Relaxed surfaces of InB15LiCu15S32 (P-4)

Miller indices refer to the conventional cell with roughly a = 10.3 Å, c = 9.2 Å. A slab's termination, or an adsorbate's site, needn't be the most stable one. Unless it was free, the lattice is the bulk crystal's, which may come from another functional.

A (110) slab (30 B, 30 Cu, 2 In, 2 Li and 64 S atoms), relaxed in r2SCAN with the first 55 atoms held:
128
Lattice="9.1612 0 0 0 14.2363 0 0 0 27.2916" pbc="T T F"
B 4.6 0.002 10.918
Cu 9.123 0 10.935
S 3.551 5.451 10.911
Cu 4.743 3.559 10.993
B 9.158 3.559 10.993
B 0.003 10.677 10.993
Cu 4.418 10.677 10.993
S 3.551 1.667 11.076
B 4.6 7.116 11.069
Cu 9.123 7.118 11.052
S 7.996 5.152 11.183
S 3.423 8.667 11.245
S 8.016 12.246 11.189
S 5.691 13.972 12.507
S 1.429 0.214 12.648
B 2.411 1.839 12.631
S 1.145 3.363 12.562
S 5.756 6.953 12.628
S 1.165 10.487 12.586
Cu 6.757 1.75 12.697
B 6.75 12.314 12.713
Cu 2.258 5.344 12.77
B 6.882 5.363 12.796
B 2.279 8.875 12.798
Cu 6.903 8.9 12.778
Cu 2.405 12.38 12.802
S 5.611 10.76 12.886
S 5.738 3.811 13.004
S 1.128 7.306 12.978
S 3.47 2.045 14.288
S 7.732 12.331 14.339
S 8.033 5.544 14.365
S 3.405 9.043 14.387
In 0 0 14.553
Li 4.581 0 14.553
Cu 0.038 3.617 14.553
B 4.561 3.635 14.555
B 0 7.118 14.553
Cu 4.581 7.118 14.553
Cu 0.038 10.619 14.552
B 4.561 10.601 14.55
S 3.405 5.194 14.718
S 8.033 8.692 14.74
S 7.732 1.905 14.766
S 3.47 12.191 14.817
S 1.128 6.93 16.127
S 5.738 10.425 16.102
S 5.611 3.476 16.22
Cu 2.405 1.856 16.303
Cu 6.903 5.336 16.327
B 2.279 5.362 16.307
Cu 2.258 8.892 16.335
B 6.882 8.873 16.309
B 6.75 1.922 16.392
Cu 6.757 12.486 16.408
S 7.595 5.095 6.736
S 3.518 1.919 6.968
S 3.622 9.137 7.047
S 8.114 12.743 6.975
Li 4.731 7.017 7.349
S 7.588 9.006 7.514
S 3.272 12.196 7.624
S 7.912 1.513 7.661
S 3.366 4.966 7.724
In 8.79 6.887 7.662
Cu 4.264 14.225 7.735
Cu 8.81 3.63 7.833
Cu 8.806 10.854 7.818
B 8.776 14.083 7.944
B 4.157 3.257 7.961
B 4.167 10.533 7.996
Cu 2.462 1.869 8.989
S 5.722 3.341 9.006
Cu 6.913 5.344 9.013
Cu 2.596 9.089 9.049
Cu 7.073 12.558 9.02
S 1.164 14.138 9.001
S 5.675 10.651 9.133
B 6.837 1.769 9.224
S 1.458 7.009 9.233
B 6.755 9.034 9.24
B 2.239 12.515 9.212
B 2.409 5.345 9.34
S 5.755 0.158 9.385
S 1.156 3.768 9.449
S 1.153 10.88 9.435
S 5.726 7.36 9.478
S 7.988 1.97 10.827
S 8.019 9.105 10.781
S 3.414 12.691 10.76
S 1.166 3.753 16.499
S 5.733 7.296 16.487
S 1.15 10.882 16.51
B 2.422 12.384 16.462
S 1.442 14.027 16.477
S 5.681 0.27 16.587
S 8.035 1.992 17.87
S 3.423 5.565 17.865
S 8.036 9.09 17.859
S 3.569 12.563 18.011
B 9.14 3.587 18.083
B 4.553 7.152 18.059
B 9.14 10.706 18.068
B 4.582 0.019 18.187
S 8.063 5.224 18.279
Cu 0.195 7.234 18.289
S 3.487 8.796 18.27
S 8.051 12.343 18.272
Cu 0.163 0.087 18.403
S 3.483 1.658 18.398
Cu 4.708 3.696 18.382
Cu 4.875 10.731 18.353
B 6.503 5.15 19.342
B 1.926 8.721 19.333
B 1.925 1.6 19.435
B 6.536 12.256 19.394
Cu 1.962 5.38 19.541
Cu 6.576 8.913 19.534
Cu 6.612 1.806 19.589
S 5.612 6.84 19.643
Cu 1.989 12.501 19.6
S 1.027 3.295 19.68
S 1.032 10.407 19.651
S 5.67 13.954 19.749
S 5.878 3.783 20.312
S 1.274 7.355 20.287
S 1.268 0.228 20.379
S 5.949 10.873 20.365

A (110) slab (30 B, 30 Cu, 2 In, 2 Li and 64 S atoms), relaxed in r2SCAN with the first 58 atoms held:
128
Lattice="9.1612 0 0 0 14.2363 0 0 0 27.3143" pbc="T T F"
In 0 0 10.981
Li 4.581 0 10.981
Cu 0.038 3.617 10.982
B 4.561 3.635 10.983
B 0 7.118 10.981
Cu 4.581 7.118 10.981
Cu 0.038 10.619 10.981
B 4.561 10.601 10.979
S 3.405 5.194 11.147
S 7.732 1.905 11.195
S 8.033 8.692 11.169
S 3.47 12.191 11.245
S 5.738 10.425 12.53
S 5.611 3.476 12.648
S 1.128 6.93 12.555
Cu 2.405 1.856 12.731
B 2.279 5.362 12.736
B 6.882 8.873 12.738
B 6.75 1.922 12.82
Cu 6.903 5.336 12.755
Cu 2.258 8.892 12.763
Cu 6.757 12.486 12.837
S 1.165 3.749 12.948
S 5.756 7.284 12.906
B 2.411 12.397 12.903
S 1.429 14.023 12.886
S 5.691 0.264 13.026
S 1.145 10.873 12.972
S 8.016 1.99 14.344
S 3.423 5.569 14.288
S 7.996 9.085 14.35
B 0.003 3.559 14.54
Cu 4.418 3.559 14.54
B 4.6 7.12 14.464
Cu 9.123 7.119 14.482
Cu 4.743 10.677 14.54
B 9.158 10.677 14.54
S 3.551 12.569 14.457
Cu 9.123 0 14.599
S 3.551 8.785 14.623
B 4.6 14.234 14.616
S 8.016 5.128 14.736
S 7.996 12.27 14.73
S 3.423 1.549 14.792
S 1.165 3.369 16.133
S 5.691 6.854 16.054
S 1.145 10.481 16.109
S 1.429 7.332 16.194
Cu 6.757 8.868 16.243
B 2.411 8.958 16.177
S 5.756 14.071 16.175
B 2.279 1.757 16.345
Cu 6.903 1.782 16.325
B 6.75 5.196 16.26
Cu 2.405 5.262 16.349
Cu 2.258 12.462 16.317
B 6.882 12.482 16.343
S 5.611 3.642 16.432
S 3.638 12.706 6.795
S 3.578 5.572 6.977
S 8.146 9.108 7.032
S 8.081 1.994 7.066
S 3.514 1.592 7.46
S 7.894 5.065 7.648
S 3.27 8.598 7.632
Cu 4.401 3.653 7.678
Cu 4.149 10.726 7.651
S 7.905 12.149 7.661
Cu 8.836 0.007 7.756
Cu 8.839 7.136 7.768
B 4.282 14.057 7.775
B 8.793 3.381 7.944
B 4.198 6.939 7.948
B 8.806 10.478 7.967
Cu 2.604 12.48 8.861
S 5.741 14.04 8.926
B 2.414 1.854 9.031
Cu 6.916 1.86 8.993
S 1.204 3.437 8.973
Cu 2.473 5.456 8.966
S 5.752 7.02 9.02
Cu 7.052 8.979 9.031
S 1.207 10.567 9.031
S 1.466 0.202 9.078
B 6.839 5.393 9.239
B 2.257 8.908 9.235
B 6.712 12.33 9.171
S 5.599 10.756 9.331
S 1.149 7.307 9.43
S 5.722 3.828 9.454
S 3.47 2.047 10.715
S 8.02 5.552 10.805
S 3.402 9.046 10.818
S 7.719 12.335 10.794
S 1.104 0.196 16.53
S 5.742 10.923 16.537
S 3.484 9.172 17.765
S 3.42 1.901 17.903
S 7.789 5.24 17.885
S 8.013 12.658 17.895
B 9.107 0.016 18.11
B 4.531 3.483 18.079
B 4.518 10.793 18.06
Cu 0.12 3.522 18.232
Li 4.67 7.186 18.238
S 3.435 12.396 18.247
Cu 4.774 0.087 18.335
S 8.007 1.614 18.303
S 3.506 5.108 18.327
In 0.092 7.172 18.26
Cu 0.211 10.885 18.298
S 7.8 9.124 18.363
B 1.894 12.244 19.316
B 6.461 1.559 19.383
Cu 1.92 1.744 19.542
B 6.387 8.938 19.53
Cu 6.513 12.517 19.545
B 2.114 5.087 19.575
Cu 6.4 5.498 19.606
Cu 2.211 8.845 19.582
S 5.572 3.231 19.66
S 0.99 13.911 19.694
S 5.412 10.551 19.767
S 1.549 6.772 20.217
S 1.34 10.816 20.25
S 1.215 3.709 20.262
S 5.828 0.206 20.36
S 5.783 7.493 20.373

A (101) slab (30 B, 30 Cu, 2 In, 2 Li and 64 S atoms), relaxed in r2SCAN with the first 61 atoms held:
128
Lattice="10.0666 0 0 0 13.6111 0 0 0 26.7624" pbc="T T F"
S 6.281 12.385 10.736
B 2.569 3.693 10.878
B 7.495 3.717 10.908
S 1.279 5.187 10.937
Cu 7.548 7.094 10.949
S 0.971 8.762 10.936
Cu 2.558 10.415 10.928
B 7.407 0.387 10.979
S 1.633 1.988 10.954
S 6.43 2.057 11
Cu 2.518 7.086 10.957
S 6.014 8.772 10.95
Cu 7.509 10.466 10.986
B 2.66 0.301 11.057
S 6.277 5.225 11.1
S 1.498 12.41 11.097
S 8.807 3.759 12.345
S 3.79 3.766 12.402
B 0.058 5.232 12.438
S 8.433 0.126 12.649
Li 0 1.804 12.623
B 5.035 5.239 12.608
S 4.053 6.929 12.627
S 9.096 6.916 12.616
B 0 8.612 12.626
B 5.033 8.61 12.623
Cu 5.028 11.989 12.6
S 3.637 0.165 12.722
Cu 5.033 1.914 12.743
Cu 9.992 12.065 12.73
S 3.787 10.094 12.797
S 8.806 10.127 12.817
S 1.196 5.033 13.945
S 6.279 8.644 14.117
Cu 7.517 3.324 14.182
S 1.26 8.66 14.152
Cu 2.55 3.213 14.283
S 6.025 5.035 14.301
Cu 2.558 6.805 14.317
Cu 7.508 6.753 14.261
B 2.55 10.143 14.31
B 7.516 10.145 14.308
S 1.6 11.833 14.318
S 6.511 11.821 14.304
B 7.498 13.5 14.34
B 2.572 13.529 14.366
S 1.259 1.344 14.543
S 6.276 1.4 14.555
S 8.787 13.419 15.833
Cu 0 11.583 15.89
S 3.79 13.577 15.886
B 10.008 1.298 16.018
B 5.032 1.467 16.042
S 8.871 2.817 15.962
S 4.041 3.171 15.997
In 0 4.887 16.011
B 5.033 4.885 16.008
Cu 5.039 8.269 15.985
S 3.555 9.982 15.978
S 8.467 9.994 15.992
Cu 5.033 11.693 16.011
S 1.413 12.401 6.763
S 6.213 2.709 7.15
S 1.316 2.611 7.242
S 1.598 5.696 7.378
S 6.535 5.734 7.391
S 5.862 12.439 7.505
Cu 2.232 0.626 7.753
S 1.202 8.712 7.802
S 6.197 8.715 7.801
Cu 2.35 10.678 7.759
Cu 6.927 0.753 7.864
Cu 7.182 10.723 7.923
B 2.14 4.01 7.985
B 7.071 4.041 7.96
B 2.254 7.247 8.197
B 7.242 7.243 8.215
In 0.295 12.432 8.902
Cu 0.05 5.347 9.05
Cu 5.074 2.088 9.102
S 8.843 7.227 9.101
S 3.808 7.344 9.135
Cu 0.176 2.044 9.166
S 3.531 3.846 9.225
S 8.417 3.838 9.228
Cu 5.095 5.497 9.173
S 8.95 10.388 9.187
S 4.017 10.593 9.227
B 5.077 12.335 9.191
B 9.974 8.833 9.265
B 4.994 8.967 9.299
S 3.781 0.219 9.435
S 8.577 0.495 9.413
Cu 0.074 8.369 16.069
S 3.76 6.359 16.193
S 8.565 6.736 16.217
S 6.275 4.951 17.504
B 2.512 9.798 17.632
S 0.956 1.323 17.674
S 6.004 1.35 17.703
B 7.48 9.828 17.656
Cu 7.56 13.314 17.743
B 7.475 6.567 17.796
S 1.583 8.147 17.754
S 6.437 8.246 17.775
S 1.292 11.413 17.752
S 6.312 11.454 17.84
Cu 2.525 13.308 17.762
Cu 2.81 3.054 17.939
Cu 7.602 3.089 17.878
B 2.706 6.449 17.923
S 1.486 4.919 17.988
B 9.795 11.488 18.68
B 4.721 11.567 18.717
B 9.686 1.124 18.949
B 4.662 1.19 18.988
Cu 4.723 4.524 19.12
Cu 9.555 4.519 19.103
Cu 4.762 8.2 19.136
S 8.773 10.004 19.088
S 3.669 10.113 19.163
Li 9.933 7.878 19.396
S 8.245 6.291 19.451
S 9.088 13.034 19.453
S 4.032 13.112 19.494
S 3.586 6.424 19.56
S 8.873 2.489 19.75
S 3.955 2.564 19.865
